Relaxed structures from a DFT study of CH2CH(CH2)O adsorbed on Mo(110)

They can include metastable forms and reference structures, such as a clean host or a free molecule. Learned potentials proposed many of the starting structures, and made any amorphous part.

A slab (C3H5Mo64O), relaxed in rev-vdW-DF2 with the first 32 atoms held:
73
Lattice="10.9074 0 0 -3.6358 10.2836 0 0 0 22.5" pbc="T T F"
Mo 0 0 6
Mo 2.727 0 6
Mo 5.454 0 6
Mo 8.181 0 6
Mo -0.909 2.571 6
Mo 1.818 2.571 6
Mo 4.545 2.571 6
Mo 7.272 2.571 6
Mo -1.818 5.142 6
Mo 0.909 5.142 6
Mo 3.636 5.142 6
Mo 6.363 5.142 6
Mo -2.727 7.713 6
Mo 0 7.713 6
Mo 2.727 7.713 6
Mo 5.454 7.713 6
Mo 0.909 1.285 8.226
Mo 3.636 1.285 8.226
Mo 6.363 1.285 8.226
Mo 9.089 1.285 8.226
Mo 0 3.856 8.226
Mo 2.727 3.856 8.226
Mo 5.454 3.856 8.226
Mo 8.181 3.856 8.226
Mo -0.909 6.427 8.226
Mo 1.818 6.427 8.226
Mo 4.545 6.427 8.226
Mo 7.272 6.427 8.226
Mo -1.818 8.998 8.226
Mo 0.909 8.998 8.226
Mo 3.636 8.998 8.226
Mo 6.363 8.998 8.226
Mo 6.359 5.119 10.438
Mo -2.707 7.724 10.438
Mo 2.739 0.005 10.465
Mo 5.453 0.001 10.469
Mo 8.178 0.002 10.459
Mo 1.821 2.569 10.464
Mo 4.544 2.558 10.464
Mo 7.278 2.564 10.466
Mo 9.994 2.566 10.461
Mo -1.817 5.141 10.483
Mo 0.912 5.148 10.461
Mo 3.64 5.144 10.471
Mo 0.009 7.709 10.466
Mo 2.724 7.714 10.459
Mo 5.445 7.719 10.456
Mo 7.271 10.279 10.471
Mo 0.91 1.274 12.599
Mo 3.649 1.276 12.61
Mo 6.37 1.306 12.612
Mo 9.091 1.31 12.616
Mo 0.071 3.806 12.609
Mo 2.738 3.858 12.599
Mo 5.494 3.871 12.616
Mo 1.795 6.418 12.616
Mo 7.24 6.449 12.56
Mo 4.538 6.461 12.619
Mo -1.818 8.955 12.616
Mo 0.892 8.984 12.612
Mo 3.647 8.99 12.599
Mo 6.328 8.993 12.619
Mo 8.281 3.841 12.664
Mo -0.861 6.338 12.664
O 8.443 5.598 14.104
C 6.004 5.762 14.421
C 7.474 7.841 14.423
H 5.941 4.712 14.802
H -2.466 8.252 14.805
H 5.187 6.34 14.914
C 7.365 6.359 14.871
H 6.654 8.418 14.914
H 7.603 6.19 15.936

A slab (C3H5Mo64O), relaxed in rev-vdW-DF2 with the first 32 atoms held:
73
Lattice="10.9074 0 0 -3.6358 10.2836 0 0 0 22.5" pbc="T T F"
Mo 0 0 6
Mo 2.727 0 6
Mo 5.454 0 6
Mo 8.181 0 6
Mo -0.909 2.571 6
Mo 1.818 2.571 6
Mo 4.545 2.571 6
Mo 7.272 2.571 6
Mo -1.818 5.142 6
Mo 0.909 5.142 6
Mo 3.636 5.142 6
Mo 6.363 5.142 6
Mo -2.727 7.713 6
Mo 0 7.713 6
Mo 2.727 7.713 6
Mo 5.454 7.713 6
Mo 0.909 1.285 8.226
Mo 3.636 1.285 8.226
Mo 6.363 1.285 8.226
Mo 9.089 1.285 8.226
Mo 0 3.856 8.226
Mo 2.727 3.856 8.226
Mo 5.454 3.856 8.226
Mo 8.181 3.856 8.226
Mo -0.909 6.427 8.226
Mo 1.818 6.427 8.226
Mo 4.545 6.427 8.226
Mo 7.272 6.427 8.226
Mo -1.818 8.998 8.226
Mo 0.909 8.998 8.226
Mo 3.636 8.998 8.226
Mo 6.363 8.998 8.226
Mo -0.899 2.564 10.438
Mo 2.728 0 10.47
Mo 5.45 0.003 10.461
Mo 8.182 0.005 10.454
Mo 10.903 0.007 10.457
Mo 1.819 2.571 10.464
Mo 4.528 2.565 10.45
Mo 7.266 2.578 10.476
Mo 0.907 5.15 10.469
Mo 3.634 5.137 10.47
Mo 6.346 5.134 10.47
Mo 9.085 5.15 10.482
Mo -2.723 7.716 10.454
Mo 0.008 7.705 10.461
Mo 2.727 7.707 10.456
Mo 5.453 7.714 10.464
Mo 0.899 1.297 12.603
Mo 3.646 1.313 12.605
Mo 6.35 1.276 12.59
Mo 9.08 1.278 12.606
Mo 8.261 3.775 12.611
Mo -0.019 3.852 12.591
Mo 2.783 3.858 12.615
Mo 1.795 6.434 12.613
Mo 4.498 6.522 12.638
Mo 7.295 6.507 12.64
Mo -1.811 9.028 12.565
Mo 0.91 8.989 12.604
Mo 3.595 9.034 12.597
Mo 6.336 9 12.617
Mo 5.42 3.901 12.663
Mo -0.928 6.389 12.679
O 6.958 4.695 14.014
C 6.062 6.885 14.504
C 8.515 6.467 14.633
H 5.04 6.476 14.757
C 7.134 5.866 14.937
H -1.593 5.774 14.968
H 6.168 7.835 15.059
H -2.298 7.423 15.171
H 7.014 5.46 15.96

A slab (C3H5Mo64O), relaxed in rev-vdW-DF2 with the first 32 atoms held:
73
Lattice="10.9074 0 0 -3.6358 10.2836 0 0 0 22.5" pbc="T T F"
Mo 0 0 6
Mo 2.727 0 6
Mo 5.454 0 6
Mo 8.181 0 6
Mo -0.909 2.571 6
Mo 1.818 2.571 6
Mo 4.545 2.571 6
Mo 7.272 2.571 6
Mo -1.818 5.142 6
Mo 0.909 5.142 6
Mo 3.636 5.142 6
Mo 6.363 5.142 6
Mo -2.727 7.713 6
Mo 0 7.713 6
Mo 2.727 7.713 6
Mo 5.454 7.713 6
Mo 0.909 1.285 8.226
Mo 3.636 1.285 8.226
Mo 6.363 1.285 8.226
Mo 9.089 1.285 8.226
Mo 0 3.856 8.226
Mo 2.727 3.856 8.226
Mo 5.454 3.856 8.226
Mo 8.181 3.856 8.226
Mo -0.909 6.427 8.226
Mo 1.818 6.427 8.226
Mo 4.545 6.427 8.226
Mo 7.272 6.427 8.226
Mo -1.818 8.998 8.226
Mo 0.909 8.998 8.226
Mo 3.636 8.998 8.226
Mo 6.363 8.998 8.226
Mo 7.275 2.561 10.445
Mo 9.996 2.568 10.442
Mo 6.369 5.169 10.439
Mo -0.916 10.262 10.447
Mo 5.447 0.004 10.476
Mo 8.165 0.004 10.47
Mo 1.811 2.572 10.458
Mo 4.526 2.576 10.488
Mo -1.815 5.141 10.46
Mo 0.92 5.133 10.472
Mo 3.641 5.152 10.485
Mo -2.726 7.716 10.462
Mo 0.006 7.709 10.459
Mo 2.731 7.716 10.47
Mo 5.44 7.723 10.458
Mo 7.264 10.277 10.464
Mo 0.855 1.28 12.569
Mo 3.62 1.261 12.62
Mo 9.07 1.298 12.598
Mo 0.03 3.837 12.601
Mo 5.548 3.837 12.571
Mo 8.22 3.868 12.574
Mo -0.923 6.438 12.611
Mo 1.743 6.46 12.587
Mo 7.274 6.462 12.571
Mo -1.809 8.986 12.595
Mo 0.908 9.021 12.616
Mo 3.64 8.966 12.604
Mo 6.351 8.975 12.605
Mo 6.389 1.343 12.68
Mo 4.494 6.407 12.673
Mo 2.659 3.756 12.769
O 4.22 4.657 14.016
C 3.298 2.555 14.631
C 5.815 2.873 14.62
H 3.54 1.478 14.843
H 5.836 1.782 14.876
C 4.46 3.454 14.986
H 2.392 2.759 15.225
H 6.637 3.345 15.175
H 4.418 3.922 15.984

A slab (C3H5Mo64O), relaxed in rev-vdW-DF2 with the first 32 atoms held:
73
Lattice="10.9074 0 0 -3.6358 10.2836 0 0 0 22.5" pbc="T T F"
Mo 0 0 6
Mo 2.727 0 6
Mo 5.454 0 6
Mo 8.181 0 6
Mo -0.909 2.571 6
Mo 1.818 2.571 6
Mo 4.545 2.571 6
Mo 7.272 2.571 6
Mo -1.818 5.142 6
Mo 0.909 5.142 6
Mo 3.636 5.142 6
Mo 6.363 5.142 6
Mo -2.727 7.713 6
Mo 0 7.713 6
Mo 2.727 7.713 6
Mo 5.454 7.713 6
Mo 0.909 1.285 8.226
Mo 3.636 1.285 8.226
Mo 6.363 1.285 8.226
Mo 9.089 1.285 8.226
Mo 0 3.856 8.226
Mo 2.727 3.856 8.226
Mo 5.454 3.856 8.226
Mo 8.181 3.856 8.226
Mo -0.909 6.427 8.226
Mo 1.818 6.427 8.226
Mo 4.545 6.427 8.226
Mo 7.272 6.427 8.226
Mo -1.818 8.998 8.226
Mo 0.909 8.998 8.226
Mo 3.636 8.998 8.226
Mo 6.363 8.998 8.226
Mo 8.171 0.007 10.438
Mo 2.744 0.006 10.451
Mo 5.453 0 10.465
Mo 1.821 2.568 10.461
Mo 4.543 2.571 10.47
Mo 7.276 2.563 10.456
Mo 9.997 2.566 10.454
Mo -1.817 5.14 10.464
Mo 0.909 5.147 10.456
Mo 3.628 5.149 10.461
Mo 6.359 5.138 10.454
Mo -2.71 7.72 10.47
Mo 0.002 7.717 10.47
Mo 2.729 7.705 10.469
Mo 5.459 7.705 10.482
Mo -3.631 10.276 10.476
Mo 0.921 1.295 12.591
Mo 3.625 1.258 12.605
Mo 6.373 1.275 12.603
Mo 9.099 1.293 12.606
Mo 0.041 3.82 12.597
Mo 5.447 3.825 12.565
Mo 2.726 3.865 12.604
Mo 8.208 3.855 12.618
Mo -0.862 6.332 12.637
Mo 7.248 6.349 12.639
Mo 1.841 6.42 12.613
Mo 0.853 8.996 12.615
Mo 3.655 9.003 12.591
Mo 6.282 9.078 12.611
Mo 4.564 6.465 12.679
Mo -1.783 8.952 12.663
O 7.586 8.158 14.016
C 8.482 5.965 14.501
C 6.03 6.384 14.632
H -1.403 6.372 14.756
C 7.411 6.985 14.935
H 5.232 7.08 14.968
H 8.375 5.015 15.055
H 5.935 5.43 15.173
H 7.532 7.387 15.96

A slab (C3H5Mo64O), relaxed in rev-vdW-DF2 with the first 32 atoms held:
73
Lattice="10.9074 0 0 -3.6358 10.2836 0 0 0 22.5" pbc="T T F"
Mo 0 0 6
Mo 2.727 0 6
Mo 5.454 0 6
Mo 8.181 0 6
Mo -0.909 2.571 6
Mo 1.818 2.571 6
Mo 4.545 2.571 6
Mo 7.272 2.571 6
Mo -1.818 5.142 6
Mo 0.909 5.142 6
Mo 3.636 5.142 6
Mo 6.363 5.142 6
Mo -2.727 7.713 6
Mo 0 7.713 6
Mo 2.727 7.713 6
Mo 5.454 7.713 6
Mo 0.909 1.285 8.226
Mo 3.636 1.285 8.226
Mo 6.363 1.285 8.226
Mo 9.089 1.285 8.226
Mo 0 3.856 8.226
Mo 2.727 3.856 8.226
Mo 5.454 3.856 8.226
Mo 8.181 3.856 8.226
Mo -0.909 6.427 8.226
Mo 1.818 6.427 8.226
Mo 4.545 6.427 8.226
Mo 7.272 6.427 8.226
Mo -1.818 8.998 8.226
Mo 0.909 8.998 8.226
Mo 3.636 8.998 8.226
Mo 6.363 8.998 8.226
Mo 0.006 0.001 10.448
Mo 7.28 2.582 10.45
Mo -0.019 7.695 10.43
Mo 5.447 7.714 10.446
Mo 5.461 0.009 10.494
Mo 8.167 0.008 10.489
Mo -0.906 2.567 10.474
Mo 1.829 2.564 10.461
Mo 4.556 2.562 10.47
Mo 0.908 5.139 10.467
Mo 3.634 5.149 10.452
Mo 6.358 5.143 10.463
Mo 9.086 5.137 10.462
Mo 2.714 7.718 10.471
Mo 8.176 7.711 10.454
Mo -0.903 10.278 10.454
Mo 0.958 1.281 12.596
Mo 9.137 1.313 12.579
Mo -0.006 3.871 12.607
Mo 2.732 3.878 12.586
Mo 5.462 3.879 12.578
Mo 8.183 3.858 12.596
Mo -0.928 6.409 12.579
Mo 1.835 6.412 12.612
Mo 7.272 6.427 12.593
Mo 4.522 6.47 12.603
Mo 0.832 8.92 12.64
Mo -1.819 8.999 12.592
Mo 6.384 9.001 12.583
Mo 3.655 1.315 12.664
Mo 6.334 1.331 12.725
Mo 3.724 8.986 12.656
O 3.331 10.282 14.248
C 4.987 1.214 14.629
C 1.358 8.961 14.811
H 3.891 1.121 14.86
C 2.108 10.249 15.08
H 5.317 2.114 15.171
H 1.907 8.101 15.231
H 0.374 8.983 15.314
H 6.106 0.044 16.124
